Relaxed structures: amorphous Ga30Ge10Te60

A learned potential made each cell by melting and quenching, and DFT then relaxed it at 0 K.

A cell of the glass, with its volume free (Ga30Ge10Te60), relaxed in r2SCAN+rVV10:
100
Lattice="14.8037 0 0 0 14.8037 0 0 0 14.8037" pbc="T T T"
Te 0.416 12.733 0.143
Te 6.48 12.715 0.093
Te 10.369 13.729 0.483
Te 1.474 1.723 0.652
Ga 13.62 2.136 0.7
Te 13.629 4.731 0.717
Te 3.315 5.703 0.742
Te 6.295 1.353 1.079
Te 4.17 9.663 1.067
Ga 8.097 3.251 1.313
Ga 9.253 7.38 1.516
Te 11.932 10.091 1.592
Te 7.1 5.764 1.848
Te 8.439 9.893 2.065
Te 3.622 13.484 2.339
Ga 14.083 13.633 2.433
Te 12.525 0.912 2.711
Te 10.932 6.081 3.038
Ga 1.809 2.057 3.218
Ga 3.69 11.063 3.385
Ga 7.062 0.79 3.513
Te 4.132 3.046 3.646
Te 12.661 11.822 3.659
Te 9.012 2.601 3.772
Ga 8.63 5.211 3.967
Te 1.467 14.258 3.957
Te 14.542 3.406 4.201
Te 8.761 13.529 4.189
Te 14.521 6.641 4.254
Te 1.284 10.387 4.259
Ga 7.701 11.059 4.421
Te 4.033 7.095 4.675
Ge 10.166 8.304 5.127
Te 5.354 10.557 5.269
Ga 1.716 7.933 5.352
Te 5.479 0.09 5.555
Ga 3.531 4.742 5.558
Te 8.023 6.716 6.019
Te 11.304 4.157 6.168
Ge 1.391 3.716 6.29
Ga 13.13 6.061 6.393
Te 9.33 10.578 6.493
Ga 7.841 14.324 6.639
Te 13.245 0.533 6.692
Ga 1.503 10.966 6.882
Te 1.91 1.339 7.196
Ga 4.448 1.801 7.297
Te 11.657 7.925 7.445
Te 8.681 1.829 7.49
Te 5.117 4.305 7.692
Te 3.214 12.7 7.658
Ga 9.911 5.855 7.754
Te 13.803 11.273 7.754
Ga 12.858 2.831 7.877
Te 1.99 8.526 7.938
Te 14.698 4.842 8.148
Ga 7.803 10.226 8.639
Te 5.991 8.413 8.843
Ga 13.525 13.773 8.8
Te 7.17 12.826 8.851
Te 10.933 13.474 9.264
Ga 10.128 1.175 9.539
Ga 0.05 9.547 9.523
Te 5.63 0.972 9.615
Te 2.932 4.323 9.93
Te 9.072 5.272 10.123
Ga 2.419 12.777 10.105
Te 11.829 2.998 10.181
Ga 7.65 7.424 10.616
Te 13.41 7.681 10.59
Te 9.511 9.444 10.625
Te 0.485 14.643 10.577
Ge 4.391 13.964 11.145
Ge 4.421 2.652 11.26
Ge 8.727 13.2 11.273
Te 1.436 10.742 11.393
Te 8.619 0.978 11.825
Te 3.141 7.661 11.938
Te 0.764 4.248 12.064
Ga 0.542 6.908 12.117
Te 5.268 10.515 12.064
Te 12.581 11.569 12.122
Ge 6.397 12.865 12.224
Te 6.222 3.915 12.574
Te 3.368 0.865 12.83
Ga 13.984 13.744 12.753
Te 12.924 1.311 13.085
Ga 4.632 5.86 13.182
Ge 10.219 12.233 13.164
Te 6.958 7.218 13.271
Ge 9.205 9.99 13.264
Ga 10.376 1.108 13.839
Te 10.654 7.959 14.118
Ge 6.877 9.883 14.184
Ge 3.902 11.873 14.248
Te 9.998 3.61 14.431
Te 14.744 8.152 14.542
Ga 13.63 10.648 14.466
Ga 2.543 8.065 14.552
Ga 1.249 4.283 14.677

A cell of the glass, with its volume free (Ga30Ge10Te60), relaxed in r2SCAN+rVV10:
100
Lattice="14.8856 0 0 0 14.8856 0 0 0 14.8856" pbc="T T T"
Ga 11.417 0.88 0.02
Ge 2.782 9.146 0.239
Ge 14.647 12.507 0.328
Ga 9.683 6.109 0.439
Te 3.112 6.302 0.378
Te 8.72 0.895 0.495
Ga 14.747 3.293 0.625
Ga 11.262 11.847 0.931
Te 2.366 2.44 0.953
Te 8.277 8.172 1.074
Te 13.376 10.46 1.372
Te 2.334 11.724 1.361
Te 13.89 5.608 1.666
Te 13.15 1.572 1.955
Te 5.904 3.849 2.146
Ga 14.69 14.312 2.056
Te 5.004 8.882 2.153
Te 5.988 13.119 2.16
Te 2.352 0.058 2.32
Ga 8.2 2.673 2.438
Ge 6.574 6.555 2.389
Te 10.214 4.455 2.459
Te 10.407 13.491 2.859
Te 0.984 8.784 3.553
Ga 5.481 11.061 3.637
Te 11.235 8.262 3.719
Te 2.715 5.041 3.825
Ga 0.416 6.308 3.846
Ga 7.893 13.444 3.857
Ge 5.226 1.532 4.28
Te 14.484 12.841 4.293
Ga 9.665 6.293 4.385
Ge 3.442 8.224 4.534
Te 7.956 1.163 4.713
Te 7.176 7.19 4.932
Ga 11.932 13.305 4.981
Te 1.306 1.898 5.077
Te 3.406 10.932 5.272
Te 7.59 11.207 5.285
Ga 14.705 0.011 6.008
Te 13.807 5.668 5.984
Ga 12.338 7.982 6.02
Te 12.152 0.847 6.051
Te 4.42 14.421 6.112
Te 9.729 4.425 6.309
Ge 2.921 4.881 6.388
Te 5.194 3.346 6.453
Ga 7.122 5.12 6.581
Ge 5.391 11.913 6.891
Te 11.267 11.898 7.039
Te 14.11 9.661 7.149
Te 2.915 7.338 7.323
Ge 1.413 3.116 7.364
Ga 0.309 7.282 7.62
Te 10.484 8.283 7.927
Te 8.006 13.735 8.082
Ga 12.282 14.021 8.171
Ge 5.544 0.607 8.318
Te 0.126 13.732 8.399
Ga 9.49 5.925 8.545
Te 14.114 3.032 8.81
Te 6.917 5.957 8.996
Te 6.134 9.661 9.131
Te 3.008 2.106 9.165
Ga 12.649 8.977 9.352
Ga 6.628 12.15 9.706
Ga 0.677 1.066 9.787
Te 1.913 10.384 9.878
Te 14.057 6.782 10.016
Te 4.4 13.609 10.054
Te 10.724 4.443 10.273
Ga 9.1 14.55 10.332
Te 11.597 0.253 10.369
Ga 4.147 9.424 10.838
Te 3.315 6.744 10.884
Te 7.556 1.729 11.126
Ga 1.125 8.201 11.059
Te 12.224 10.712 11.226
Te 8.665 8.263 11.311
Ga 6.078 14.508 11.9
Ge 9.752 6.047 12.027
Te 8.012 12.687 11.984
Te 0.532 0.645 12.437
Te 4.547 3.233 12.556
Ga 10.64 9.276 12.72
Te 0.799 12.206 12.697
Ga 2.892 5.135 12.919
Te 0.23 4.375 12.971
Te 11.517 2.813 13.208
Ga 2.854 1.472 13.336
Ga 8.929 2.53 13.298
Te 4.728 10.171 13.332
Te 0.337 8.838 13.491
Te 7.904 4.951 13.64
Te 11.676 6.885 13.683
Ga 3.203 12.283 13.843
Te 12.037 13.46 13.887
Te 4.606 14.549 14.088
Ga 0.565 6.477 14.624
Te 9.336 10.608 14.619

A cell of the glass, with its volume free (Ga30Ge10Te60), relaxed in r2SCAN+rVV10:
100
Lattice="14.7692 0 0 0 14.7692 0 0 0 14.7692" pbc="T T T"
Te 5.939 6.625 0.017
Te 6.675 9.793 0.035
Te 1.473 5.868 0.139
Ga 1.085 14.293 0.306
Ga 10.338 8.452 0.371
Te 11.063 1.645 0.465
Ga 5.132 4.142 0.457
Ga 0.304 3.393 0.576
Te 4.061 10.99 0.667
Ge 11.603 4.689 0.812
Te 9.092 13.491 1.282
Te 12.519 7.274 1.365
Te 1.901 1.648 1.611
Te 9.176 5.029 1.584
Te 6.284 2.112 1.825
Ga 0.339 10.541 1.782
Ga 8.909 2.458 1.854
Te 1.862 12.579 2.107
Te 12.641 11.178 2.436
Te 13.268 3.503 2.516
Ge 7.357 10.247 2.486
Ge 5.49 6.713 2.594
Te 3.678 4.788 2.73
Te 1.36 8.425 2.846
Te 9.349 8.627 2.756
Ga 7.573 12.65 3.194
Te 5.173 13.511 3.335
Ga 10.733 14.025 3.309
Ge 13.263 13.74 3.447
Te 5.158 9.056 3.847
Te 9.904 1.785 4.18
Ge 5.448 3.295 4.304
Te 0.384 5.148 4.334
Te 7.135 5.609 4.415
Te 10.959 5.439 4.993
Ge 1.098 9.141 5.31
Te 9.239 12.6 5.25
Te 13.333 1.785 5.64
Te 13.246 8.72 5.831
Ga 4.739 13.779 5.85
Te 2.005 14.008 5.76
Ga 8.659 0.279 5.945
Ga 13.233 6.041 5.948
Ga 6.297 7.749 5.913
Te 13.072 12.52 5.884
Te 2.246 6.861 6.209
Ga 2.039 11.346 6.172
Te 8.717 8.926 6.295
Ga 0.476 3.319 6.37
Te 6.317 0.926 6.848
Te 4.658 11.227 6.811
Ga 9.872 6.613 6.98
Te 2.831 2.698 7.16
Ga 12.918 14.647 7.377
Te 8.016 4.912 7.912
Te 10.387 0.844 7.981
Te 4.925 7.708 8.145
Ga 1.96 0.401 8.19
Te 13.966 4.784 8.226
Ga 12.696 8.936 8.434
Ga 1.154 6.468 8.636
Ga 9.088 10.28 8.567
Te 0.847 11.415 8.569
Te 7.467 12.381 8.69
Te 11.489 11.116 9.127
Ga 3.445 11.827 9.145
Te 11.201 6.928 9.155
Ga 6.883 6.757 9.48
Te 14.417 0.37 9.581
Te 3.941 14.305 9.618
Te 0.248 8.779 9.777
Ga 9.01 14.298 9.793
Ga 8.416 3.761 10.305
Te 7.096 1.421 10.398
Ge 4.469 3.706 10.553
Te 2.729 5.913 10.739
Te 8.126 8.947 10.662
Ga 6.573 11.201 10.922
Te 4.074 10.249 11.137
Te 10.916 3.387 11.153
Te 6.553 5.214 11.582
Ge 10.875 8.687 11.597
Ge 0.032 12.996 11.556
Te 10.547 13.868 11.789
Te 13.399 6.751 11.864
Ga 1.634 4.427 12.666
Te 2.319 14.079 12.733
Te 6.625 12.97 12.763
Ga 10.033 1.411 12.856
Te 14.318 2.855 12.876
Ge 11.635 5.143 13.045
Te 7.487 1.843 13.141
Te 3.806 2.9 13.145
Ga 4.148 12.155 13.107
Te 9.536 6.781 13.176
Te 10.448 10.642 13.698
Te 0.23 10.012 13.911
Te 13.458 13.941 13.867
Ga 14.254 7.484 14.201
Ga 12.773 11.455 14.575

A cell of the glass, with its volume free (Ga30Ge10Te60), relaxed in r2SCAN+rVV10:
100
Lattice="14.8423 0 0 0 14.8423 0 0 0 14.8423" pbc="T T T"
Te 13.415 7.82 0.018
Ga 9.418 7.017 0.173
Ge 1.978 9.455 0.17
Te 13.468 11.612 0.161
Te 3.333 7.269 0.537
Te 9.535 1.723 0.606
Te 10.732 13.992 0.578
Ga 11.731 9.689 0.653
Ga 0.217 2.418 0.876
Ge 14.741 9.622 1.412
Te 6.519 14.32 1.535
Te 7.455 7.961 1.935
Ge 13.207 13.863 1.91
Ga 6.299 11.715 2.081
Te 10.958 6.492 2.425
Ga 4.907 8.136 2.451
Ga 8.958 13.65 2.545
Te 7.72 3.785 2.804
Te 13.414 2.057 2.851
Te 2.09 3.338 2.958
Ge 10.221 2.792 3.062
Te 4.165 10.603 3.201
Te 8.526 11.219 3.281
Te 2.217 14.063 3.348
Te 11.463 9.301 3.372
Ga 8.535 6.127 3.471
Te 14.814 6.141 3.453
Ga 14.076 8.681 3.556
Ga 0.795 1.29 4.03
Te 12.682 12.234 4.068
Te 9.553 0.502 4.501
Te 4.488 6.534 4.486
Te 4.424 2.841 4.561
Ga 4.055 0.216 4.887
Ga 1.905 7.039 5.055
Te 6.198 13.583 5.129
Te 1.051 9.538 5.289
Ga 4.729 11.458 5.722
Ga 11.222 13.639 5.753
Te 8.645 7.017 5.941
Ge 14.168 4.831 6.017
Te 11.229 3.518 6.067
Ga 6.06 7.5 6.433
Te 0.728 1.536 6.586
Ga 2.651 3.244 6.598
Te 7.071 2.938 6.751
Te 12.734 7.043 6.839
Te 2.574 12.445 6.958
Ga 9.073 4.643 7.055
Te 6.229 9.959 7.136
Te 9.471 12.303 7.232
Ge 8.074 0.02 7.303
Te 1.79 5.629 7.257
Ge 4.002 0.027 7.469
Ga 14.489 8.935 7.491
Te 12.876 14.542 7.724
Te 13.04 10.942 8.017
Ga 11.78 2.091 8.23
Te 5.513 6.4 8.806
Ga 5.837 3.71 8.888
Te 3.526 2.401 8.964
Te 6.011 13.928 8.971
Te 1.587 8.619 9.153
Ga 2.549 11.041 9.158
Ga 10.836 13.487 9.181
Ga 12.013 6.19 9.281
Te 13.559 3.917 9.4
Te 9.69 1.06 9.512
Te 9.583 5.125 9.602
Te 8.633 9.456 9.759
Ga 7.754 7.06 10.174
Ge 13.9 10.703 10.549
Te 1.041 12.775 10.627
Te 4.664 10.564 10.699
Ga 6.285 0.443 11.249
Te 6.984 3.039 11.169
Te 3.141 5.476 11.344
Te 12.569 7.737 11.263
Ga 10.639 9.513 11.359
Te 11.597 12.098 11.364
Te 1.416 1.64 11.998
Ga 13.966 3.099 11.984
Ga 2.577 11.266 12.108
Te 8.383 14.007 12.216
Ge 3.966 8.026 12.4
Te 11.79 1.94 12.559
Ga 5.425 4.687 12.57
Te 6.81 6.938 12.644
Te 1.206 9.017 12.583
Te 4.335 14.625 12.808
Ga 2.415 3.856 13.287
Te 9.703 4.967 13.527
Ga 6.453 13.521 13.823
Te 9.596 9.542 13.995
Te 0.015 4.566 14.196
Te 0.666 0.292 14.31
Te 5.842 10.837 14.359
Te 3.219 11.814 14.672
Ge 11.57 3.449 14.765
Te 4.511 3.669 14.787

A cell of the glass, with its volume free (Ga30Ge10Te60), relaxed in r2SCAN+rVV10:
100
Lattice="14.8108 0 0 0 14.8108 0 0 0 14.8108" pbc="T T T"
Te 10.627 11.643 0.59
Te 7.622 5.23 0.734
Te 1.39 7.178 0.783
Te 9.364 14.044 1.154
Te 0.442 2.632 1.38
Ga 5.205 4.487 1.37
Ge 13.472 7.365 1.509
Ga 13.094 12.013 1.459
Ga 11.662 0.636 1.565
Ge 3.256 1.584 1.618
Te 7.74 9.337 1.694
Ga 4.125 13.009 1.814
Te 3.521 10.451 2.215
Te 11.012 3.116 2.315
Te 5.941 2.149 2.465
Ga 7 6.993 2.622
Te 14 9.863 2.796
Te 4.386 6.494 2.927
Te 10.582 7.274 3.044
Ga 13.573 3.418 3.206
Ga 6.058 10.519 3.211
Te 13.073 13.989 3.23
Te 2.347 14.374 3.285
Te 6.343 13.155 3.369
Te 14.237 5.882 3.801
Ga 11.801 9.353 4.119
Te 8.307 6.239 4.746
Ga 10.735 2.51 4.924
Te 2.409 3.453 4.927
Ga 3.354 10.121 4.91
Ga 6.674 2.341 5.019
Ga 4.326 13.844 4.977
Ga 11.934 6.261 5.062
Te 10.062 11.111 5.062
Te 8.794 0.863 5.319
Ga 4.125 5.37 5.314
Te 1.616 8.262 5.295
Te 13.316 1.907 5.447
Ga 11.971 13.016 5.537
Te 5.814 9.289 5.557
Te 6.473 4.636 6.304
Te 14.227 11.969 6.284
Te 12.763 8.387 6.444
Te 4.803 1.079 6.484
Te 10.698 4.57 6.66
Te 3.233 12.141 6.681
Te 3.217 7.02 7.138
Ge 10.635 9.705 7.328
Ge 1.846 3.484 7.494
Ga 5.585 11.141 7.531
Te 11.273 14.482 7.555
Ga 12.938 3.477 7.669
Te 7.636 12.69 7.668
Te 1.174 0.965 8.016
Te 0.002 5.228 7.957
Te 8.595 8.421 8.191
Ga 6.258 14.769 8.4
Ga 13.129 12.87 8.474
Te 0.639 9.699 8.812
Te 3.904 3.707 9.101
Te 7.352 2.05 9.519
Te 11.5 10.961 9.486
Te 5.2 9.421 9.679
Te 12.255 2.319 9.927
Ga 2.948 1.418 10.016
Te 12.06 6.738 10.008
Te 4.315 13.911 10.105
Ga 14.524 1.167 10.297
Ga 13.37 9.102 10.251
Ga 2.617 9.208 10.375
Ga 9.65 7.792 10.519
Te 14.569 13.349 10.626
Ge 8.214 11.339 11.036
Te 2.075 6.771 11.241
Te 7.945 5.897 11.324
Te 9.56 13.836 11.361
Ge 7.485 0.734 11.704
Ge 10.066 4.221 12.05
Ge 4.543 5.831 12.069
Te 1.512 1.621 12.154
Ga 4.992 9.99 12.343
Te 9.705 9.569 12.439
Te 14.471 4.519 12.486
Ga 5.579 14.078 12.464
Ga 12.802 6.493 12.62
Te 2.474 10.695 12.658
Te 13.527 9.097 12.945
Ge 12.864 12.991 12.905
Ga 1.267 8.355 13.216
Te 6.664 11.805 13.282
Te 8.372 2.449 13.534
Ga 9.983 0.327 13.608
Ge 8.022 7.336 13.74
Te 12.507 0.894 13.825
Te 5.223 7.835 13.792
Te 3.677 3.97 14.059
Te 10.838 5.786 14.153
Te 3.729 14.341 14.38
Ga 1.107 4.696 14.632
Te 0.103 12.64 14.594

A cell of the glass, with its volume free (Ga30Ge10Te60), relaxed in r2SCAN+rVV10:
100
Lattice="14.8999 0 0 0 14.8999 0 0 0 14.8999" pbc="T T T"
Ga 0.479 0.917 0.2
Te 9.867 0.877 0.195
Te 3.224 8.586 0.241
Te 5.999 0.167 0.518
Ga 3.456 14.462 0.575
Te 13.827 13.81 0.719
Te 13.909 10.107 1.401
Ga 9.725 11.087 1.41
Te 7.019 11.068 1.541
Te 3.002 12.135 1.554
Te 9.934 8.498 1.786
Te 9.294 4.964 1.959
Te 13.737 6.055 2.336
Te 2.051 1.047 2.357
Ga 0.915 13.479 2.388
Ge 12.407 8.249 2.554
Ga 3.614 7.309 2.7
Te 6.223 7.469 2.702
Te 12.069 2.001 2.85
Ga 11.731 4.601 2.977
Te 3.097 4.736 3.139
Te 10.629 12.729 3.272
Ga 12.87 11.431 3.537
Te 6.97 13.99 3.622
Te 2.026 9.118 3.734
Ge 9.545 1.214 3.863
Te 5.989 1.653 3.969
Ge 9.098 3.654 4.419
Ge 9.558 10.09 4.673
Te 14.886 12.602 4.723
Te 12.236 9.241 5.022
Te 14.122 1.965 5.057
Ga 6.46 6.978 5.155
Ge 12.761 14.499 5.523
Te 11.095 5.103 5.555
Ga 2.834 5.03 5.689
Te 5.447 10.998 5.746
Te 3.011 14.142 5.687
Te 6.998 4.376 5.881
Ga 2.043 8.115 6.068
Ga 7.143 13.105 6.056
Ga 4.967 1.024 6.301
Te 8.514 8.016 6.401
Te 10.223 0.998 6.49
Ga 12.046 2.863 6.626
Te 0.633 6.005 6.683
Ge 1.462 1.232 6.757
Te 4.381 6.994 6.754
Te 9.271 11.83 6.968
Ga 3.597 12.066 7.291
Te 3.461 2.943 7.395
Ga 7.294 10.092 7.428
Te 1.9 10.089 7.883
Te 13.426 11.444 7.923
Te 6.595 14.773 7.939
Ge 13.381 14.04 7.965
Ga 7.916 4.9 8.351
Te 12.803 3.85 8.972
Te 0.729 0.155 9.113
Te 13.725 7.832 9.403
Te 8.753 2.638 9.657
Te 5.705 5.478 9.657
Ga 3.812 9.831 9.708
Te 6.468 9.459 9.847
Te 9.539 6.5 9.928
Te 3.86 12.524 9.885
Te 11.822 14.283 10.1
Ga 14.339 2.167 10.333
Te 10.257 10.545 10.294
Ga 12.617 11.733 10.376
Ga 10.61 4.225 10.64
Ga 11.496 8.205 10.61
Ge 6.466 12.123 10.718
Te 1.404 3.869 10.803
Te 5.112 1.516 11.013
Te 2.759 7.774 10.982
Ga 6.777 3.67 11.102
Ga 0.186 8.444 11.532
Te 14.471 11.055 12.218
Te 13.095 1.099 12.321
Ga 3.096 2.512 12.375
Te 9.02 0.389 12.489
Ge 9.162 10.111 12.766
Te 11.196 4.612 13.111
Te 5.112 11.76 13.105
Te 2.16 0.165 13.18
Ga 6.652 1.261 13.151
Ga 0.756 4.758 13.249
Ga 4.097 7.013 13.229
Te 6.655 7.562 13.244
Te 11.169 8.23 13.291
Te 14.624 7.098 13.697
Te 6.973 3.829 13.76
Ga 12.586 10.374 13.972
Te 10.618 12.114 14.008
Te 3.296 4.525 14.136
Te 14.015 3.004 14.418
Ge 7.264 12.867 14.352
Ga 9.47 3.399 14.616
Ga 5.693 9.551 14.582
